Relaxed structures: P21/c NdSe2(100) on F-43m InP(100)

2 cells of NdSe2(100) on 4 of InP(100), with [010] along [01-1]; the film is strained by −0.5% and −0.9% in the plane and +0.6% along its normal. The learned potential PET-MAD placed the film on the substrate, for up to three pairs of terminations. DFT then relaxed up to 6 Å on each side of the interface, with the rest of the substrate held and the rest of the film rigid, and the same atoms of each slab alone.

The interface (32 In, 24 Nd, 32 P and 48 Se atoms), relaxed in r2SCAN+rVV10:
136
Lattice="0 8.3241 0 -8.3241 0 0 0 0 60.48" pbc="T T F"
In -0.001 0.005 6.711
In -4.163 4.167 6.711
P -4.161 1.784 6.916
P 0.001 2.387 6.919
P -8.323 5.946 6.916
P -4.161 6.549 6.919
In -6.242 2.08 8.471
In -2.084 2.08 8.472
In -6.247 6.242 8.472
In -2.08 6.242 8.471
P -6.236 4.16 9.96
P -2.088 4.161 9.96
P -6.25 8.323 9.96
P -2.074 8.322 9.96
In -4.162 0 11.423
In 0 0 11.423
In -4.162 4.162 11.423
In 0 4.162 11.423
P -4.162 2.081 12.895
P 0 2.081 12.895
P -4.162 6.243 12.895
P 0 6.243 12.895
In -6.243 2.081 14.366
In -2.081 2.081 14.366
In -6.243 6.243 14.366
In -2.081 6.243 14.366
P -6.243 0 15.838
P -2.081 0 15.838
P -6.243 4.162 15.838
P -2.081 4.162 15.838
In -4.162 0 17.309
In 0 0 17.309
In -4.162 4.162 17.309
In 0 4.162 17.309
P -4.162 2.081 18.781
P 0 2.081 18.781
P -4.162 6.243 18.781
P 0 6.243 18.781
In -6.243 2.081 20.252
In -2.081 2.081 20.252
In -6.243 6.243 20.252
In -2.081 6.243 20.252
P -6.243 0 21.724
P -2.081 0 21.724
P -6.243 4.162 21.724
P -2.081 4.162 21.724
In -4.162 0 23.195
In 0 0 23.195
In -4.162 4.162 23.195
In 0 4.162 23.195
P -4.163 2.065 24.674
P -0.001 2.097 24.675
P -0.002 6.228 24.674
P -4.164 6.257 24.674
In -6.243 2.082 26.175
In -2.082 2.08 26.175
In -6.246 6.245 26.174
In -2.083 6.242 26.174
P -6.575 0.004 27.685
P -5.914 4.166 27.685
P -2.412 4.159 27.685
P -1.752 8.32 27.686
In -0.001 4.169 28.035
In -4.164 8.317 28.035
Se -4.159 2.03 30.087
Se -8.321 2.132 30.087
Se -0.013 6.137 30.105
Se -4.175 6.349 30.106
Nd -6.267 0.124 30.909
Nd -2.105 4.038 30.909
Nd -6.195 4.276 30.904
Nd -2.033 8.211 30.904
Se -2.139 1.786 33.225
Se -6.301 2.376 33.225
Se -4.106 4.441 33.24
Se -2.141 5.955 33.211
Se -6.303 6.531 33.211
Se -8.268 8.046 33.24
Se -4.104 0.28 33.268
Se -8.266 3.882 33.268
Nd -0.011 1.967 35.568
Nd -4.173 2.195 35.567
Nd -0.011 6.129 35.568
Nd -4.173 6.357 35.567
Se -6.238 0.025 36.377
Se -2.076 4.137 36.377
Se -6.238 4.187 36.377
Se -2.076 8.299 36.377
Se -8.316 2.056 38.616
Se -4.154 2.106 38.616
Se -8.316 6.218 38.616
Se -4.154 6.268 38.616
Nd -6.218 0.114 39.426
Nd -2.056 4.048 39.426
Nd -6.218 4.276 39.426
Nd -2.056 8.21 39.426
Se -2.122 1.803 41.749
Se -6.285 2.359 41.749
Se -2.122 5.965 41.749
Se -6.285 6.521 41.749
Se -4.09 0.278 41.784
Se -8.252 3.884 41.784
Se -4.09 4.44 41.784
Se -8.252 8.046 41.784
Nd -8.318 1.967 44.108
Nd -4.156 2.195 44.108
Nd -8.318 6.129 44.108
Nd -4.156 6.357 44.108
Se -6.221 0.025 44.918
Se -2.059 4.137 44.918
Se -6.221 4.187 44.918
Se -2.059 8.299 44.918
Se -8.298 2.056 47.157
Se -4.136 2.106 47.157
Se -8.298 6.218 47.157
Se -4.136 6.268 47.157
Nd -6.201 0.114 47.967
Nd -2.039 4.048 47.967
Nd -6.201 4.276 47.967
Nd -2.039 8.21 47.967
Se -2.112 1.808 50.342
Se -6.274 2.352 50.34
Se -2.112 5.97 50.342
Se -6.274 6.514 50.34
Se -4.077 0.271 50.369
Se -8.241 3.891 50.369
Se -4.077 4.433 50.369
Se -8.241 8.053 50.369
Nd -8.32 1.966 52.716
Nd -4.159 2.195 52.718
Nd -8.32 6.128 52.716
Nd -4.159 6.357 52.718
Se -6.218 0.032 53.61
Se -2.057 4.129 53.607
Se -6.218 4.194 53.61
Se -2.057 8.291 53.607

The strained slab of P21/c NdSe2(100) alone (24 Nd and 48 Se atoms), relaxed in r2SCAN+rVV10:
72
Lattice="0 8.3241 0 -8.3241 0 0 0 0 38.4" pbc="T T F"
Se -0.022 2.034 7.444
Se -4.184 2.13 7.444
Se -0.022 6.196 7.444
Se -4.184 6.292 7.444
Nd -6.229 0.138 8.361
Nd -2.067 4.025 8.361
Nd -6.229 4.3 8.361
Nd -2.067 8.187 8.361
Se -4.121 0.275 10.687
Se -2.154 1.787 10.651
Se -6.316 2.376 10.651
Se -8.283 3.889 10.687
Se -4.121 4.437 10.687
Se -2.154 5.949 10.651
Se -6.316 6.538 10.651
Se -8.283 8.051 10.687
Nd -0.028 1.968 13
Nd -4.19 2.196 13
Nd -0.028 6.13 13
Nd -4.19 6.358 13
Se -6.255 0.026 13.809
Se -2.093 4.138 13.809
Se -6.255 4.188 13.809
Se -2.093 8.3 13.809
Se -4.17 2.107 16.049
Se -0.008 2.057 16.049
Se -0.008 6.219 16.049
Se -4.17 6.269 16.049
Nd -6.235 0.115 16.858
Nd -2.073 4.049 16.858
Nd -6.235 4.277 16.858
Nd -2.073 8.211 16.858
Se -4.106 0.279 19.217
Se -2.139 1.804 19.182
Se -6.301 2.361 19.181
Se -8.268 3.885 19.217
Se -4.106 4.441 19.217
Se -2.139 5.966 19.182
Se -6.301 6.522 19.181
Se -8.268 8.047 19.217
Nd -0.01 1.968 21.541
Nd -4.172 2.196 21.541
Nd -0.01 6.13 21.541
Nd -4.172 6.358 21.541
Se -6.237 0.026 22.35
Se -2.075 4.138 22.35
Se -6.237 4.188 22.35
Se -2.075 8.3 22.35
Se -8.314 2.057 24.59
Se -4.152 2.107 24.589
Se -8.314 6.219 24.59
Se -4.152 6.269 24.589
Nd -6.217 0.115 25.399
Nd -2.055 4.049 25.399
Nd -6.217 4.277 25.399
Nd -2.055 8.211 25.399
Se -4.093 0.272 27.802
Se -2.128 1.809 27.774
Se -6.291 2.353 27.773
Se -8.257 3.892 27.802
Se -4.093 4.434 27.802
Se -2.128 5.971 27.774
Se -6.291 6.516 27.773
Se -8.257 8.054 27.802
Nd -0.012 1.967 30.148
Nd -0.012 6.129 30.148
Nd -4.175 2.196 30.151
Nd -4.175 6.358 30.151
Se -6.234 0.033 31.042
Se -2.073 4.13 31.04
Se -6.234 4.195 31.042
Se -2.073 8.292 31.04

The interface (32 In, 24 Nd, 32 P and 48 Se atoms), relaxed in r2SCAN+rVV10:
136
Lattice="0 8.3241 0 -8.3241 0 0 0 0 64" pbc="T T F"
P -4.158 2.026 7.527
P -8.32 6.188 7.527
In -5.768 2.087 9.349
In -1.606 6.25 9.349
In -2.56 2.091 9.359
In -6.722 6.253 9.359
P -6.248 0.008 10.76
P -2.081 0.005 10.757
P -6.243 4.167 10.757
P -2.086 4.17 10.76
In -0.003 0.025 12.256
In -0.002 4.137 12.251
In -4.165 4.187 12.256
In -4.164 8.3 12.251
P -4.162 2.081 13.72
P 0 2.081 13.72
P -4.162 6.243 13.72
P 0 6.243 13.72
In -6.243 2.081 15.191
In -2.081 2.081 15.191
In -6.243 6.243 15.191
In -2.081 6.243 15.191
P -6.243 0 16.663
P -2.081 0 16.663
P -6.243 4.162 16.663
P -2.081 4.162 16.663
In -4.162 0 18.134
In 0 0 18.134
In -4.162 4.162 18.134
In 0 4.162 18.134
P -4.162 2.081 19.606
P 0 2.081 19.606
P -4.162 6.243 19.606
P 0 6.243 19.606
In -6.243 2.081 21.078
In -2.081 2.081 21.078
In -6.243 6.243 21.078
In -2.081 6.243 21.078
P -6.243 0 22.549
P -2.081 0 22.549
P -6.243 4.162 22.549
P -2.081 4.162 22.549
In -4.162 0 24.02
In 0 0 24.02
In -4.162 4.162 24.02
In 0 4.162 24.02
P -4.162 2.081 25.492
P 0 2.081 25.492
P -4.162 6.243 25.492
P 0 6.243 25.492
In -6.251 2.077 26.963
In -2.067 2.184 26.984
In -2.098 6.149 26.98
In -6.234 6.247 26.965
P -2.218 8.316 28.331
P -6.202 4.167 28.394
P -6.037 8.311 28.505
P -2.036 4.184 28.6
In -8.322 0.268 29.37
In -4.22 3.612 29.992
In -8.144 4.074 30.006
In -3.956 0.318 30.25
P -4.568 6.125 31.01
P -0.57 1.916 31.15
Se -7.763 5.172 32.55
Se -7.516 1.105 32.822
Se -3.443 0.913 32.882
Se -3.381 5.326 32.851
Nd -5.415 3.099 33.735
Nd -5.567 7.129 33.667
Nd -1.313 3.106 33.886
Nd -1.37 7.329 33.934
Se -5.358 0.903 35.906
Se -7.424 3.118 35.919
Se -3.473 3.094 35.901
Se -5.727 5.083 35.908
Se -7.547 7.281 35.903
Se -1.171 1.108 36.007
Se -1.558 5.288 35.956
Se -3.65 7.303 35.951
Nd -7.495 1.035 38.229
Nd -3.333 1.035 38.229
Nd -7.723 5.197 38.229
Nd -3.561 5.197 38.229
Se -5.503 3.1 39.038
Se -1.341 3.1 39.038
Se -5.553 7.262 39.038
Se -1.391 7.262 39.038
Se -7.584 1.015 41.278
Se -3.422 1.015 41.278
Se -7.634 5.177 41.278
Se -3.472 5.177 41.278
Nd -5.414 3.08 42.087
Nd -1.252 3.08 42.087
Nd -5.642 7.242 42.087
Nd -1.48 7.242 42.087
Se -5.25 0.951 44.446
Se -1.088 0.951 44.446
Se -7.331 3.146 44.411
Se -3.169 3.146 44.411
Se -5.806 5.113 44.446
Se -1.645 5.113 44.446
Se -7.888 7.308 44.411
Se -3.726 7.308 44.411
Nd -7.495 1.017 46.77
Nd -3.333 1.017 46.77
Nd -7.723 5.179 46.77
Nd -3.561 5.179 46.77
Se -5.503 3.082 47.579
Se -1.341 3.082 47.579
Se -5.553 7.244 47.579
Se -1.391 7.244 47.579
Se -7.584 0.997 49.819
Se -3.422 0.997 49.819
Se -7.634 5.159 49.819
Se -3.472 5.159 49.819
Nd -5.414 3.062 50.628
Nd -1.252 3.062 50.628
Nd -5.642 7.224 50.628
Nd -1.48 7.224 50.628
Se -5.257 0.94 53.031
Se -1.095 0.94 53.031
Se -7.337 3.135 53.003
Se -3.174 3.135 53.003
Se -5.799 5.1 53.031
Se -1.637 5.1 53.031
Se -7.881 7.298 53.002
Se -3.719 7.298 53.002
Nd -7.494 1.019 55.378
Nd -3.332 1.019 55.378
Nd -7.723 5.182 55.38
Nd -3.561 5.182 55.38
Se -5.495 3.08 56.269
Se -1.333 3.08 56.269
Se -5.56 7.241 56.272
Se -1.398 7.241 56.272
